Relaxed structures: R-3m Bi(0001) on P63/mmc Ti2GaN(0001)

3 cells of Bi(0001) on 7 of Ti2GaN(0001), with [1-100] along [5-4-10]; the film is strained by +1.1% and +1.1% in the plane and −1.3% along its normal. The learned potential PET-MAD placed the film on the substrate, for up to three pairs of terminations. DFT then relaxed up to 6 Å on each side of the interface, with the rest of the substrate held and the rest of the film rigid, and the same atoms of each slab alone.

The interface (Bi18Ga14N14Ti28), relaxed in r2SCAN+rVV10:
74
Lattice="-1.4965 7.7761 0 -5.9861 -5.1841 0 0 0 38.4" pbc="T T F"
Ga -5.989 -3.457 7.608
Ga -4.492 -0.865 7.608
Ga -1.499 -0.865 7.608
Ga -5.989 1.727 7.608
Ga -2.996 1.727 7.608
Ga -4.492 4.319 7.608
Ga -1.499 4.319 7.608
Ti -5.99 -1.728 9.765
Ti -2.997 -1.728 9.765
Ti -4.493 0.864 9.765
Ti -1.5 0.864 9.765
Ti -5.99 3.456 9.765
Ti -2.997 3.456 9.765
Ti -1.5 6.048 9.765
N -4.494 -2.591 10.918
N -5.991 0.001 10.918
N -2.998 0.001 10.918
N -0.005 0.001 10.918
N -4.494 2.593 10.918
N -1.501 2.593 10.918
N -2.998 5.186 10.918
Ti -5.991 -3.455 12.074
Ti -4.495 -0.863 12.074
Ti -1.502 -0.863 12.074
Ti -5.991 1.729 12.074
Ti -2.998 1.729 12.074
Ti -4.495 4.321 12.074
Ti -1.502 4.321 12.074
Ga -5.986 -1.728 14.209
Ga -2.993 -1.728 14.209
Ga -4.49 0.864 14.209
Ga -1.497 0.864 14.209
Ga -5.986 3.456 14.209
Ga -2.993 3.456 14.209
Ga -1.496 6.048 14.209
Ti -5.983 -3.465 16.38
Ti -4.497 -0.862 16.355
Ti -1.491 -0.865 16.356
Ti -5.987 1.746 16.381
Ti -2.997 1.74 16.358
Ti -4.503 4.322 16.375
Ti -1.497 4.325 16.363
N -4.499 -2.607 17.547
N -5.997 0.02 17.505
N -3 -0.006 17.475
N -4.504 2.591 17.544
N -1.477 2.58 17.506
N -3.02 5.163 17.506
N -7.48 2.589 17.55
Ti -5.991 -1.703 18.636
Ti -3.001 -1.717 18.648
Ti -1.531 0.844 18.647
Ti -2.976 3.418 18.636
Ti -1.535 6.021 18.648
Ti -4.476 0.832 18.654
Ti -5.985 3.441 18.731
Bi -6.079 1.11 21.041
Bi -0.537 2.111 21.04
Bi -3.836 4.562 21.023
Bi -3.012 -0.016 21.1
Bi -5.949 3.475 22.953
Bi -1.448 4.336 23.082
Bi -5.007 -1.708 25.09
Bi -3.454 2.638 25.079
Bi -1.977 6.898 25.078
Bi -5.484 0.882 26.707
Bi -0.994 1.746 26.707
Bi -3.987 5.202 26.707
Bi -2.995 0.022 29.236
Bi -5.988 3.478 29.236
Bi -1.498 4.342 29.236
Bi -4.988 -1.708 30.813
Bi -3.491 2.612 30.813
Bi -1.995 6.932 30.813

The strained slab of R-3m Bi(0001) alone (Bi18), relaxed in r2SCAN+rVV10:
18
Lattice="-1.4965 7.7761 0 -5.9861 -5.1841 0 0 0 23.04" pbc="T T F"
Bi -5.435 0.856 6.654
Bi -0.945 1.72 6.654
Bi -3.938 5.177 6.654
Bi -2.951 -0.004 8.258
Bi -5.944 3.452 8.258
Bi -1.455 4.316 8.258
Bi -4.959 -1.73 10.701
Bi -3.462 2.59 10.702
Bi -1.966 6.91 10.701
Bi -5.465 0.865 12.288
Bi -0.976 1.729 12.288
Bi -3.969 5.185 12.288
Bi -2.977 0.005 14.816
Bi -5.97 3.461 14.816
Bi -1.48 4.325 14.816
Bi -4.97 -1.725 16.394
Bi -3.473 2.595 16.394
Bi -1.977 6.915 16.394
